Relaxed structures: Fm-3m MgS(100) on P42/mnm SnO2(100)

6 cells of MgS(100) on 5 of SnO2(100), with [01-3] along [012]; the film is strained by −2.2% and −3.3% in the plane and +1.9% along its normal. The learned potential PET-MAD placed the film on the substrate, for up to three pairs of terminations. DFT then relaxed up to 6 Å on each side of the interface, with the rest of the substrate held and the rest of the film rigid, and the same atoms of each slab alone.

The strained slab of Fm-3m MgS(100) alone (42 Mg and 42 S atoms), relaxed in r2SCAN+rVV10:
84
Lattice="-6.4097 4.7519 0 -3.2048 -9.5039 0 0 0 30.24" pbc="T T F"
S -3.366 -8.622 7.127
S -4.969 -5.454 7.127
S -1.764 -3.87 7.127
S -6.571 -2.286 7.127
S -3.366 -0.702 7.127
S -4.969 2.466 7.127
Mg -2.565 -6.246 7.327
Mg -7.373 -4.662 7.327
Mg -4.168 -3.078 7.327
Mg -0.963 -1.494 7.327
Mg -5.77 0.09 7.327
Mg -2.565 1.674 7.327
Mg -3.366 -8.622 9.792
Mg -4.969 -5.454 9.792
Mg -1.764 -3.87 9.792
Mg -6.571 -2.286 9.793
Mg -3.366 -0.702 9.793
Mg -4.969 2.466 9.792
S -2.565 -6.246 9.861
S -7.372 -4.662 9.861
S -4.168 -3.078 9.861
S -0.963 -1.494 9.861
S -5.77 0.09 9.861
S -2.565 1.674 9.861
S -3.366 -8.62 12.481
Mg -2.565 -6.244 12.481
S -4.968 -5.452 12.481
Mg -7.372 -4.66 12.481
S -1.764 -3.868 12.481
Mg -4.167 -3.076 12.481
S -6.571 -2.284 12.481
Mg -0.962 -1.492 12.481
S -3.366 -0.7 12.481
Mg -5.769 0.092 12.481
Mg -2.565 1.676 12.481
S -4.968 2.468 12.481
Mg -3.366 -8.62 15.121
S -2.565 -6.244 15.121
Mg -4.968 -5.452 15.121
S -7.372 -4.66 15.121
Mg -1.764 -3.868 15.121
S -4.167 -3.076 15.121
Mg -6.571 -2.284 15.121
S -0.962 -1.492 15.121
Mg -3.366 -0.7 15.121
S -5.769 0.092 15.121
S -2.565 1.676 15.121
Mg -4.968 2.468 15.121
S -3.366 -8.62 17.76
Mg -2.565 -6.244 17.76
S -4.968 -5.452 17.76
Mg -7.372 -4.66 17.76
S -1.764 -3.868 17.76
Mg -4.167 -3.076 17.76
S -6.571 -2.284 17.76
Mg -0.962 -1.492 17.76
S -3.366 -0.7 17.76
Mg -5.769 0.092 17.76
Mg -2.565 1.676 17.76
S -4.968 2.468 17.76
S -2.565 -6.247 20.365
S -7.372 -4.663 20.365
S -4.167 -3.079 20.365
S -0.963 -1.495 20.365
S -5.77 0.089 20.365
S -2.565 1.673 20.365
Mg -3.366 -8.623 20.456
Mg -4.969 -5.455 20.456
Mg -1.764 -3.871 20.456
Mg -6.571 -2.287 20.456
Mg -3.366 -0.703 20.456
Mg -4.969 2.465 20.456
Mg -2.566 -6.248 22.904
Mg -7.373 -4.664 22.904
Mg -4.168 -3.08 22.904
Mg -0.964 -1.496 22.904
Mg -5.771 0.088 22.904
Mg -2.566 1.672 22.904
S -3.366 -8.625 23.104
S -4.968 -5.457 23.104
S -1.764 -3.873 23.104
S -6.571 -2.289 23.104
S -3.366 -0.705 23.104
S -4.968 2.463 23.104
